Relaxed point defects in KScSe2 (P63/mmc)

Each is one defect in a periodic cell, named by the atoms that it adds and removes. Nearby atoms may have rearranged, and its site needn't be the most stable one. Unless it was free, the lattice is the bulk crystal's, which may come from another functional.

Se in place of one Sc atom (K14Sc13Se29, charge -2, atomic moments summing to 0.7 μB), relaxed in r2SCAN:
56
Lattice="7.9801 6.911 0 -1.995 10.3664 0 0 0 15.1623" pbc="T T T"
Sc 6.009 10.326 0.049
Sc 1.988 3.431 0.058
Sc -0.034 6.902 0.083
Sc 3.979 6.995 0.118
Sc 2 10.464 0.123
Sc 4.032 13.872 0.085
Se 3.989 4.648 1.547
Se 5.881 8.146 1.542
Se 4.023 11.547 1.525
Se 0.115 11.589 1.547
Se 0.019 4.604 1.552
Se 1.951 8.077 1.569
Se 5.984 14.847 1.556
K 0.004 2.241 3.687
K 6.036 5.8 3.683
K -0.071 9.251 3.698
K 1.997 5.758 3.771
K 3.937 9.248 3.775
K 5.999 12.618 3.791
K 2.049 12.709 3.772
Se 0.008 4.577 6.098
Se 4.001 4.604 6.104
Se 1.981 8.055 6.102
Se 5.993 8.051 6.106
Se 0.003 11.497 6.109
Se 3.988 11.507 6.125
Se 5.975 14.969 6.112
Sc 1.994 3.426 7.573
Sc -0.016 6.901 7.57
Sc 3.995 6.905 7.573
Sc 1.992 10.341 7.593
Sc 5.997 10.348 7.582
Sc 3.979 13.817 7.59
Sc 5.985 17.267 7.603
Se 1.983 5.743 9.026
Se 0.007 2.302 9.078
Se 5.958 5.751 9.079
Se 0.006 9.185 9.081
Se 4.015 9.204 9.064
Se 1.983 12.634 9.067
Se 5.966 12.652 9.052
K 3.81 4.493 11.368
K -0.021 4.764 11.399
K 2.19 7.949 11.358
K 5.952 14.917 11.36
K 6.066 8.06 11.493
K -0.047 11.482 11.491
K 3.977 11.507 11.467
Se 0.01 2.621 13.615
Se 5.588 5.673 13.588
Se 0.398 9.079 13.595
Se 4.013 9.245 13.718
Se 2.004 12.67 13.721
Se 5.948 12.728 13.704
Se 6.035 16.877 13.727
Se 1.966 5.764 13.753

K in place of one Se atom (K15Sc14Se27, charge +1), loosely relaxed in r2SCAN:
56
Lattice="7.9801 6.911 0 -1.995 10.3664 0 0 0 15.1623" pbc="T T T"
Sc 0.016 6.907 0.049
Sc 3.994 6.93 0.045
Sc 1.987 10.357 0.042
Sc 3.989 13.823 0.068
Se 0.016 4.577 1.47
Se 3.986 4.634 1.517
Se 2 8.064 1.528
Se 6.013 8.09 1.466
Se -0.028 11.52 1.467
Se 3.98 11.495 1.518
Se 6.015 14.977 1.514
K 6.078 5.835 3.724
K 6.002 12.563 3.726
K 1.894 12.712 3.716
K -0.001 2.302 3.789
K 1.947 5.772 3.813
K 4.01 9.148 3.807
K 0.049 9.255 3.81
Se 4.191 4.756 5.983
Se 3.767 11.6 5.974
Se 6.031 14.756 5.983
Se 2.005 8.068 6.139
Se 0.009 4.483 6.232
Se 6.083 8.141 6.249
Se -0.12 11.566 6.229
Sc 2.368 3.642 7.312
Sc 5.989 16.867 7.34
Sc 5.607 10.557 7.357
Sc 0.047 6.855 7.632
Sc 4.027 6.98 7.634
Sc 1.911 10.363 7.628
Sc 3.994 13.807 7.636
K 0.025 2.4 9.142
Se 2.007 5.653 9.077
Se 6.056 5.797 9.1
Se -0.09 9.215 9.1
Se 4.022 9.244 9.102
Se 6.023 12.554 9.072
Se 1.921 12.701 9.096
K 4.012 4.582 11.407
K 1.991 8.052 11.356
K 4.003 11.545 11.4
K 5.951 14.953 11.41
K 0.005 4.863 11.568
K 5.783 7.952 11.55
K 0.207 11.394 11.554
Se 0 2.309 13.563
Se 5.976 5.731 13.729
Se 2.034 5.781 13.711
Se 0.001 9.169 13.705
Se 3.951 9.232 13.703
Se 2.022 12.675 13.729
Se 5.963 12.692 13.734
Sc -1.992 10.356 15.148
Sc 2.01 3.461 15.157
Sc 5.974 10.375 15.155

K in place of one Se atom (K15Sc14Se27, charge +3), loosely relaxed in r2SCAN:
56
Lattice="7.9801 6.911 0 -1.995 10.3664 0 0 0 15.1623" pbc="T T T"
Sc 0.015 6.9 0.026
Sc 3.993 6.926 0.025
Sc 1.982 10.357 0.023
Sc 3.99 13.822 0.047
Se 0.017 4.571 1.439
Se 6.013 8.092 1.439
Se -0.033 11.523 1.44
Se 3.982 4.629 1.494
Se 1.999 8.062 1.506
Se 3.98 11.493 1.491
Se 6.017 14.974 1.49
K 6.066 5.824 3.641
K 6 12.576 3.64
K 1.906 12.702 3.639
K 0.003 2.302 3.7
K 1.945 5.77 3.722
K 4.008 9.159 3.722
K 0.041 9.258 3.723
Se 4.201 4.757 5.98
Se 3.762 11.614 5.976
Se 6.023 14.727 5.984
Se 1.998 8.062 6.147
Se 0.014 4.467 6.242
Se 6.101 8.141 6.246
Se -0.116 11.576 6.236
Sc 2.362 3.681 7.286
Sc 5.609 10.569 7.295
Sc 5.996 16.854 7.295
Sc 0.074 6.809 7.596
Sc 4.046 7.013 7.602
Sc 1.881 10.36 7.604
Sc 3.993 13.817 7.627
Se 6.087 5.808 9.041
Se -0.098 9.226 9.049
Se 4.043 9.287 9.048
Se 5.981 12.549 9.038
Se 1.897 12.735 9.04
Se 2.036 5.664 9.055
K 0.016 2.324 9.188
K 1.993 8.058 11.406
K 4.02 4.586 11.457
K 3.992 11.554 11.456
K 5.951 14.954 11.457
K 0.003 4.862 11.586
K 5.768 7.942 11.579
K 0.214 11.386 11.584
Se -0.002 2.303 13.516
Se 5.978 5.73 13.714
Se 2.036 5.783 13.691
Se 0 9.164 13.69
Se 3.946 9.234 13.689
Se 2.022 12.678 13.714
Se 5.962 12.69 13.715
Sc 2.011 3.461 15.13
Sc 5.974 10.373 15.128
Sc 5.987 17.264 15.129

K in place of one Se atom (K15Sc14Se27, charge +2, atomic moments summing to 0.7 μB), loosely relaxed in r2SCAN:
56
Lattice="7.9801 6.911 0 -1.995 10.3664 0 0 0 15.1623" pbc="T T T"
Sc 0.015 6.903 0.026
Sc 3.994 6.928 0.025
Sc 1.983 10.356 0.023
Sc 3.992 13.822 0.048
Se 0.016 4.571 1.439
Se 6.016 8.092 1.441
Se -0.034 11.523 1.439
Se 3.982 4.63 1.491
Se 2 8.061 1.505
Se 3.979 11.494 1.492
Se 6.017 14.975 1.491
K 0.007 2.3 3.74
K 6.07 5.828 3.674
K 6.002 12.568 3.673
K 1.899 12.711 3.672
K 1.943 5.771 3.76
K 4.007 9.151 3.758
K 0.051 9.259 3.756
Se 4.194 4.766 5.964
Se 3.766 11.601 5.956
Se 6.035 14.742 5.966
Se 2.003 8.071 6.136
Se 0.014 4.47 6.223
Se 6.094 8.149 6.24
Se -0.12 11.57 6.215
Sc 2.374 3.663 7.293
Sc 5.608 10.572 7.319
Sc 5.99 16.856 7.301
Sc 0.058 6.825 7.606
Sc 4.04 6.993 7.606
Sc 1.895 10.373 7.607
Sc 3.977 13.808 7.619
K 0.012 2.341 9.134
Se 2.029 5.664 9.063
Se 6.077 5.813 9.068
Se -0.097 9.223 9.061
Se 4.03 9.266 9.066
Se 6.007 12.556 9.052
Se 1.898 12.712 9.076
K 4.019 4.582 11.417
K 1.993 8.058 11.366
K 3.996 11.552 11.412
K 5.954 14.953 11.417
K 0.006 4.859 11.559
K 5.77 7.948 11.556
K 0.211 11.39 11.558
Se -0.002 2.305 13.529
Se 5.975 5.729 13.711
Se 2.036 5.784 13.69
Se 0.001 9.166 13.687
Se 3.945 9.234 13.686
Se 2.024 12.677 13.713
Se 5.964 12.69 13.713
Sc 2.012 3.462 15.129
Sc 5.971 10.374 15.129
Sc 5.986 17.261 15.127

K in place of one Sc atom (K15Sc13Se28, charge -2), relaxed in r2SCAN:
56
Lattice="7.9801 6.911 0 -1.995 10.3664 0 0 0 15.1623" pbc="T T T"
K 0 0.001 0
Sc -0.015 6.926 -0.002
Sc 1.972 10.36 -0.001
Sc 3.994 13.845 0.006
Se 3.992 11.518 1.447
Se 0.032 4.577 1.489
Se 4.005 4.653 1.491
Se 1.95 8.05 1.495
Se 5.766 8.204 1.612
Se 0.236 11.642 1.612
Se 5.969 14.716 1.614
K 0.019 2.262 3.692
K 1.997 5.757 3.733
K 6.011 5.799 3.697
K -0.045 9.221 3.694
K 3.842 9.288 3.777
K 5.996 12.508 3.781
K 2.135 12.762 3.779
Se 0.015 4.59 6.099
Se 4.001 4.626 6.1
Se 1.976 8.061 6.101
Se 5.989 8.079 6.093
Se 0.013 11.512 6.092
Se 3.992 11.518 6.135
Se 5.974 14.969 6.09
Sc 0 0 7.58
Sc 2.001 3.441 7.57
Sc -0.019 6.913 7.569
Sc 4 6.924 7.569
Sc 1.985 10.356 7.59
Sc 6.002 10.366 7.59
Sc 3.984 13.837 7.589
Se 1.992 5.761 9.023
Se 0.01 2.309 9.067
Se 5.971 5.767 9.068
Se -0.003 9.201 9.066
Se 4.009 9.217 9.059
Se 1.984 12.653 9.059
Se 5.969 12.689 9.061
K 3.848 4.517 11.38
K -0.012 4.771 11.377
K 2.143 7.991 11.38
K 3.987 11.522 11.427
K 6.03 8.058 11.464
K -0.027 11.479 11.462
K 5.966 15.018 11.466
Se 0.016 2.563 13.545
Se 5.748 5.639 13.547
Se 0.217 9.075 13.547
Se 1.991 5.761 13.71
Se 4.034 9.23 13.664
Se 1.979 12.626 13.668
Se 5.952 12.703 13.67
Sc 1.99 3.435 15.153
Sc 4.01 6.919 15.159
Sc 5.999 10.352 15.16

K in place of one Sc atom (K15Sc13Se28, charge -1, atomic moments summing to 0.6 μB), relaxed in r2SCAN:
56
Lattice="7.9801 6.911 0 -1.995 10.3664 0 0 0 15.1623" pbc="T T T"
K -0.001 0.001 -0.001
Sc 2.004 3.441 0.016
Sc 4.008 6.925 0.009
Sc 5.997 10.358 0.009
Se 0.03 4.585 1.499
Se 4.008 4.637 1.493
Se 1.957 8.049 1.487
Se 4.015 11.53 1.455
Se 5.767 8.194 1.607
Se 0.25 11.637 1.607
Se 5.966 14.696 1.596
K 0.021 2.267 3.734
K 6.008 5.785 3.739
K -0.034 9.211 3.738
K 2.005 5.756 3.771
K 3.861 9.282 3.822
K 6 12.521 3.832
K 2.131 12.749 3.827
Se 0.017 4.589 6.1
Se 4.002 4.628 6.101
Se 1.975 8.061 6.1
Se 5.99 8.078 6.092
Se 0.013 11.51 6.091
Se 3.993 11.518 6.139
Se 5.974 14.97 6.091
Sc -0.001 0.001 7.58
Sc 2.001 3.441 7.568
Sc -0.017 6.913 7.569
Sc 3.999 6.925 7.569
Sc 1.985 10.354 7.59
Sc 6.002 10.367 7.59
Sc 3.982 13.838 7.59
Se 1.992 5.761 9.019
Se 0.01 2.309 9.068
Se 5.971 5.769 9.068
Se -0.005 9.201 9.067
Se 4.009 9.218 9.059
Se 1.982 12.651 9.057
Se 5.967 12.691 9.058
K 3.853 4.529 11.333
K -0.015 4.758 11.327
K 2.122 7.997 11.337
K 6.018 8.068 11.421
K -0.023 11.494 11.42
K 3.98 11.524 11.388
K 5.963 15.012 11.425
Se 0.018 2.582 13.562
Se 5.734 5.643 13.551
Se 0.216 9.085 13.552
Se 1.969 5.749 13.704
Se 4.027 9.23 13.671
Se 1.975 12.642 13.666
Se 5.954 12.695 13.66
Sc -0.012 6.922 15.15
Sc 1.976 10.354 15.149
Sc 3.98 13.838 15.143

Sc in place of one Se atom (K14Sc15Se27, charge +1, atomic moments summing to 1.7 μB), loosely relaxed in r2SCAN:
56
Lattice="7.9801 6.911 0 -1.995 10.3664 0 0 0 15.1623" pbc="T T T"
Sc 2.003 3.455 0.004
Sc 0.01 6.911 0.017
Sc 3.993 6.922 0.015
Sc 1.99 10.358 0.013
Sc 5.987 10.371 0.004
Sc 3.993 13.824 0.025
Se 0.016 4.596 1.488
Se 3.998 4.634 1.495
Se 2 8.065 1.502
Se 5.998 8.08 1.485
Se -0.014 11.514 1.483
Se 3.972 11.508 1.495
Se 6.013 14.965 1.495
K 6.107 5.819 3.711
K 5.978 12.562 3.714
K 1.887 12.741 3.701
K 0.005 2.299 3.771
K 1.956 5.776 3.782
K 4.003 9.169 3.776
K 0.035 9.255 3.789
Se 4.193 4.796 5.964
Se 3.721 11.592 5.963
Se 6.048 14.739 5.986
Se 1.996 8.073 6.126
Se 0.02 4.459 6.262
Se 6.111 8.148 6.297
Se -0.143 11.583 6.297
Sc 5.571 10.594 7.445
Sc 2.414 3.696 7.469
Sc 5.998 16.819 7.515
Sc 0.062 6.828 7.609
Sc 4.028 7.001 7.615
Sc 1.888 10.362 7.636
Sc 3.992 13.81 7.578
Sc 0.002 2.335 8.195
Se 5.977 5.712 9.09
Se 2.059 5.775 9.102
Se -0.006 9.121 9.123
Se 3.933 9.256 9.095
Se 2.03 12.69 9.1
Se 5.968 12.675 9.066
K 0.009 4.629 11.43
K 3.989 4.587 11.436
K 2.006 8.052 11.439
K 5.977 8.055 11.42
K 0.01 11.505 11.425
K 4.017 11.528 11.429
K 5.961 14.968 11.433
Se 0.001 2.306 13.685
Se 2 5.76 13.699
Se 5.98 5.759 13.7
Se -0.002 9.206 13.69
Se 3.988 9.22 13.694
Se 2 12.665 13.702
Se 5.988 12.674 13.705
Sc -1.993 10.362 15.16

Sc in place of one Se atom (K14Sc15Se27, charge +3, atomic moments summing to 1.2 μB), relaxed in r2SCAN:
56
Lattice="7.9801 6.911 0 -1.995 10.3664 0 0 0 15.1623" pbc="T T T"
Sc 2.017 3.442 0.023
Sc 0.029 6.912 0.038
Sc -1.987 10.346 0.004
Sc 6 10.367 0.016
Sc 4.017 13.818 0.017
Se 0.039 4.609 1.49
Se 4.051 4.632 1.455
Se 2.029 8.098 1.462
Se 5.998 8.077 1.475
Se -0.002 11.498 1.472
Se 3.995 11.523 1.482
Se 6.034 14.954 1.49
K 6.159 5.818 3.623
K 2.174 5.88 3.61
K 1.878 12.773 3.599
K -0.001 2.306 3.667
K 0.07 9.236 3.728
K 4.028 9.235 3.696
K 5.995 12.616 3.707
Se 0.383 4.681 5.874
Se 4.356 4.832 5.987
Se 3.579 11.627 5.962
Se 6.053 14.891 6.091
Se 2.083 8.117 6.163
Se -0.273 11.657 6.363
Se 6.093 8.278 6.463
Sc 2.638 3.587 7.339
Sc 0.13 6.853 7.464
Sc 4.949 10.323 7.588
Sc 4.105 13.792 7.567
Sc 3.976 6.884 7.72
Sc 1.666 10.331 7.703
Sc 5.96 16.978 7.698
Sc -0.173 3.188 7.854
Se 6.173 12.236 8.882
Se 1.927 5.5 9.036
Se 2.14 12.652 9.089
Se 5.972 5.662 9.152
Se -0.087 9.037 9.174
Se 3.634 9.061 9.311
K 3.979 4.587 11.52
K 5.993 8.043 11.484
K 0.01 11.498 11.456
K 4.03 11.509 11.529
K 5.947 14.895 11.528
K 0.032 4.583 11.588
K 1.867 7.937 11.603
Se 0.016 2.284 13.703
Se 2.01 5.731 13.744
Se 5.999 5.753 13.699
Se -0.014 9.217 13.708
Se 4.001 9.207 13.685
Se 2.007 12.663 13.7
Se 6.015 12.658 13.722
Sc 4.015 6.925 15.153
Sc 2.013 10.369 15.155

Sc in place of one Se atom (K14Sc15Se27, charge +5), loosely relaxed in r2SCAN:
56
Lattice="7.9801 6.911 0 -1.995 10.3664 0 0 0 15.1623" pbc="T T T"
Sc 2.011 3.438 0.012
Sc 0.034 6.906 0.038
Sc 4.011 6.933 -0.001
Sc 6.005 10.371 0.012
Sc 4.018 13.82 0.004
Sc 5.985 17.268 0.002
Se 4.057 4.626 1.438
Se 0.05 4.6 1.494
Se 2.033 8.109 1.462
Se 6.004 8.091 1.476
Se -0.012 11.501 1.482
Se 3.991 11.517 1.472
Se 6.041 14.955 1.481
K 6.162 5.826 3.565
K 2.226 5.902 3.57
K 1.906 12.782 3.554
K 0.008 2.293 3.668
K 0.088 9.213 3.695
K 4.035 9.244 3.687
K 5.961 12.615 3.65
Se 0.343 4.783 5.708
Se 4.437 4.915 5.969
Se 3.471 11.635 5.982
Se 6.086 14.852 6.044
Se 2.114 8.134 6.196
Se -0.381 11.737 6.609
Se 6.142 8.391 6.66
Sc 2.89 3.521 7.314
Sc 0.16 6.857 7.432
Sc 4.809 10.34 7.647
Sc 4.171 13.764 7.557
Sc 5.891 16.85 7.636
Sc -0.084 3.435 7.659
Sc 3.987 6.891 7.746
Sc 1.637 10.299 7.777
Se 6.199 12.173 8.825
Se 1.857 5.26 8.962
Se 2.244 12.617 9.134
Se 5.971 5.631 9.161
Se -0.173 8.992 9.156
Se 3.57 9.016 9.358
K 3.965 4.579 11.529
K 5.923 8.023 11.525
K 0.084 11.47 11.516
K 0.013 4.65 11.623
K 1.834 7.931 11.635
K 4.043 11.493 11.569
K 5.917 14.907 11.568
Se 0.006 2.284 13.654
Se 2.014 5.731 13.742
Se 5.982 5.764 13.702
Se -0.03 9.217 13.713
Se 3.982 9.213 13.693
Se 2.007 12.669 13.699
Se 6.011 12.666 13.723
Sc 1.998 10.377 15.16

Sc in place of one Se atom (K14Sc15Se27, charge -1), loosely relaxed in r2SCAN:
56
Lattice="7.9801 6.911 0 -1.995 10.3664 0 0 0 15.1623" pbc="T T T"
Sc 2.003 3.453 0
Sc 0.01 6.905 0.014
Sc 3.991 6.919 0.016
Sc 1.999 10.363 0.017
Sc 5.986 10.369 0.003
Sc 3.994 13.819 0.028
Sc 5.985 17.272 -0.001
Se 0.019 4.596 1.493
Se 3.994 4.635 1.5
Se 2.004 8.069 1.51
Se 5.999 8.084 1.495
Se -0.011 11.519 1.493
Se 3.977 11.508 1.511
Se 6.013 14.963 1.5
K 6.11 5.825 3.748
K 0.01 2.304 3.803
K 1.94 5.774 3.826
K 4.021 9.151 3.832
K 0.046 9.262 3.822
K 5.991 12.525 3.754
K 1.896 12.739 3.756
Se 4.153 4.793 5.934
Se 6.056 14.751 5.922
Se 3.781 11.576 5.971
Se 1.992 8.076 6.117
Se 0.014 4.461 6.274
Se 6.114 8.123 6.291
Se -0.101 11.578 6.259
Sc 2.385 3.747 7.514
Sc 5.601 10.605 7.523
Sc 5.974 16.784 7.53
Sc 0.023 6.847 7.601
Sc 4.015 6.985 7.621
Sc 1.906 10.377 7.613
Sc 3.997 13.867 7.55
Sc 0.067 2.205 8.057
Se 5.932 5.713 9.121
Se 2.052 5.826 9.135
Se -0.009 9.133 9.136
Se 3.938 9.257 9.12
Se 2.002 12.683 9.098
Se 5.955 12.727 9.094
K 0.001 4.625 11.361
K 3.977 4.583 11.405
K 2.001 8.07 11.415
K 5.969 8.056 11.381
K 0.016 11.496 11.401
K 4.003 11.54 11.397
K 5.959 14.983 11.412
Se 0.001 2.301 13.667
Se 1.999 5.754 13.683
Se 5.975 5.752 13.694
Se 0.001 9.205 13.694
Se 3.989 9.214 13.685
Se 1.999 12.662 13.691
Se 5.99 12.668 13.693

Sc in place of one Se atom (K14Sc15Se27, charge +2, atomic moments summing to 0.5 μB), relaxed in r2SCAN:
56
Lattice="7.9801 6.911 0 -1.995 10.3664 0 0 0 15.1623" pbc="T T T"
Sc 2.009 3.443 0.025
Sc 0.02 6.91 0.04
Sc -1.99 10.348 0.002
Sc 5.993 10.367 0.018
Sc 4.006 13.816 0.015
Se 0.027 4.606 1.495
Se 4.044 4.626 1.466
Se 2.022 8.094 1.472
Se 5.998 8.078 1.48
Se -0.006 11.499 1.479
Se 3.986 11.52 1.485
Se 6.022 14.961 1.493
K -0.001 2.312 3.722
K 6.153 5.838 3.675
K 2.17 5.876 3.653
K 4.031 9.231 3.739
K 5.972 12.632 3.732
K 1.874 12.762 3.651
K 0.068 9.237 3.767
Se 0.298 4.734 5.845
Se 4.332 4.799 5.985
Se 3.631 11.631 5.975
Se 6.052 14.911 6.074
Se 2.075 8.11 6.155
Se -0.237 11.634 6.344
Se 6.101 8.237 6.434
Sc 2.643 3.532 7.4
Sc 0.105 6.858 7.48
Sc 5.04 10.314 7.621
Sc 4.136 13.789 7.567
Sc 3.993 6.866 7.68
Sc 1.738 10.323 7.692
Sc 5.955 17.004 7.682
Sc -0.142 3.243 7.845
Se 6.148 12.332 8.919
Se 1.912 5.511 9.028
Se 2.167 12.627 9.121
Se 5.974 5.665 9.151
Se -0.075 9.071 9.165
Se 3.652 9.03 9.298
K 5.992 8.039 11.437
K 0.005 11.497 11.419
K 0.026 4.586 11.55
K 3.97 4.589 11.477
K 4.033 11.482 11.499
K 5.942 14.882 11.475
K 1.855 7.928 11.554
Se 0.009 2.287 13.692
Se 2.004 5.733 13.737
Se 5.993 5.751 13.693
Se -0.017 9.212 13.7
Se 3.995 9.197 13.683
Se 1.999 12.661 13.693
Se 6.007 12.658 13.715
Sc 4.01 6.921 15.161
Sc 2.008 10.365 15.156

Sc in place of one Se atom (K14Sc15Se27, charge +4, atomic moments summing to 0.8 μB), relaxed in r2SCAN:
56
Lattice="7.9801 6.911 0 -1.995 10.3664 0 0 0 15.1623" pbc="T T T"
Sc 2.016 3.44 0.015
Sc 0.029 6.905 0.043
Sc 5.997 10.369 0.01
Sc 4.013 13.819 0.02
Se 4.047 4.631 1.445
Se 0.04 4.595 1.483
Se 2.027 8.104 1.457
Se 6.003 8.086 1.466
Se -0.013 11.502 1.472
Se 3.985 11.514 1.471
Se 6.035 14.961 1.48
K 0.003 2.296 3.647
K 6.147 5.818 3.568
K 2.188 5.889 3.563
K 5.968 12.61 3.632
K 1.896 12.773 3.557
K 0.077 9.22 3.684
K 4.025 9.233 3.665
Se 0.344 4.759 5.767
Se 4.395 4.874 5.984
Se 3.539 11.622 5.975
Se 6.058 14.815 6.04
Se 2.093 8.123 6.188
Se -0.349 11.691 6.519
Se 6.152 8.306 6.593
Sc 2.746 3.57 7.332
Sc 0.145 6.861 7.458
Sc 4.936 10.344 7.604
Sc 4.12 13.76 7.578
Sc 5.931 16.827 7.605
Sc -0.11 3.366 7.728
Sc 3.988 6.901 7.736
Sc 1.671 10.323 7.744
Se 6.185 12.227 8.885
Se 1.879 5.394 9.004
Se 2.162 12.65 9.121
Se 5.991 5.655 9.156
Se -0.135 9.032 9.163
Se 3.624 9.062 9.326
K 3.976 4.583 11.545
K 0.089 11.461 11.546
K 0.018 4.657 11.644
K 1.865 7.942 11.624
K 5.925 8.016 11.556
K 4.036 11.51 11.564
K 5.938 14.899 11.568
Se 0.013 2.286 13.66
Se 2.016 5.735 13.748
Se 5.991 5.75 13.708
Se -0.017 9.202 13.715
Se 3.984 9.212 13.693
Se 2.013 12.668 13.708
Se 6.004 12.665 13.733
Sc 4.013 6.93 15.159
Sc -1.989 10.35 15.157
Sc 2 10.372 15.159

Sc in place of one K atom (K13Sc15Se28, charge +2), relaxed in r2SCAN:
56
Lattice="7.9801 6.911 0 -1.995 10.3664 0 0 0 15.1623" pbc="T T T"
Sc 3.939 6.86 0.037
Sc -0.011 6.978 0.032
Sc 2.063 10.344 0.033
Sc 3.991 13.821 0.008
Sc 1.983 3.435 0.104
Sc 7.972 6.929 0.104
Sc 6.014 10.363 0.104
Se 4.009 4.606 1.499
Se 1.999 8.063 1.507
Se 3.983 11.526 1.497
Se 5.986 14.956 1.497
Se 0.008 4.434 1.767
Se 6.134 8.148 1.764
Se -0.155 11.603 1.776
Sc -0.008 2.313 3.833
K 5.985 5.673 3.775
K 2.088 5.8 3.776
K -0.002 9.111 3.775
K 3.91 9.267 3.776
K 2.071 12.708 3.775
K 5.916 12.708 3.776
Se 0.008 4.422 5.788
Se 6.145 8.154 5.791
Se -0.152 11.6 5.793
Se 4.011 4.609 6.067
Se 1.996 8.064 6.063
Se 3.984 11.528 6.063
Se 5.985 14.96 6.068
Sc 1.99 3.435 7.466
Sc 3.925 6.853 7.538
Sc 7.969 6.927 7.47
Sc -0.016 7.003 7.546
Sc 2.078 10.345 7.537
Sc 6.009 10.368 7.465
Sc 3.993 13.821 7.558
Se 0.001 2.305 8.947
Se 1.945 5.737 8.962
Se 5.976 5.81 8.978
Se 4.034 9.185 8.963
Se 0.003 9.268 8.962
Se 1.952 12.643 8.979
Se 6.032 12.649 8.982
K 0.013 4.577 11.371
K 3.974 4.605 11.372
K 1.995 8.063 11.375
K 6.008 8.09 11.37
K -0.031 11.523 11.373
K 3.997 11.509 11.37
K 5.988 14.988 11.372
Se 5.979 5.809 13.748
Se 6.029 12.647 13.746
Se 0.002 2.301 13.777
Se 1.952 5.735 13.766
Se 4.028 9.19 13.768
Se -0.001 9.258 13.77
Se 1.951 12.643 13.75

Sc in place of one K atom (K13Sc15Se28, charge +1, atomic moments summing to 0.7 μB), loosely relaxed in r2SCAN:
56
Lattice="7.9801 6.911 0 -1.995 10.3664 0 0 0 15.1623" pbc="T T T"
Sc 3.981 6.889 0.044
Sc -0.001 6.97 0.024
Sc 2.016 10.363 0.046
Sc 3.993 13.82 0.002
Sc 1.987 3.431 0.094
Sc 7.973 6.932 0.086
Sc 5.995 10.353 0.095
Se 4.019 4.607 1.496
Se 1.998 8.063 1.51
Se 3.975 11.53 1.503
Se 5.989 14.954 1.493
Se 0.005 4.462 1.721
Se 6.081 8.102 1.666
Se -0.086 11.546 1.658
K 6 5.702 3.777
K 2.076 5.79 3.778
K -0.006 9.148 3.779
K 3.967 9.254 3.778
K 1.998 12.698 3.778
K 5.921 12.702 3.777
Sc -0.006 2.429 3.869
Se 0.004 4.471 5.847
Se 6.084 8.108 5.892
Se -0.095 11.555 5.898
Se 4.018 4.608 6.066
Se 1.997 8.064 6.057
Se 3.976 11.531 6.063
Se 5.99 14.957 6.07
Sc 1.992 3.434 7.478
Sc 3.979 6.882 7.525
Sc 7.971 6.935 7.476
Sc 2.02 10.363 7.519
Sc 5.991 10.357 7.479
Sc -0.002 6.994 7.554
Sc 3.995 13.826 7.562
Se -0.001 2.307 8.972
Se 1.969 5.74 8.965
Se 5.983 5.786 9.012
Se -0.001 9.236 8.997
Se 4.01 9.2 8.972
Se 1.959 12.649 8.996
Se 6.026 12.645 8.988
K 0.02 4.589 11.366
K 3.976 4.608 11.367
K 2.004 8.054 11.37
K 5.995 8.087 11.365
K -0.029 11.511 11.368
K 3.995 11.51 11.367
K 5.983 14.967 11.367
Se 5.982 5.786 13.72
Se -0.001 9.229 13.739
Se 1.957 12.65 13.729
Se 6.027 12.643 13.739
Se -0.002 2.306 13.754
Se 1.971 5.739 13.765
Se 4.01 9.201 13.753
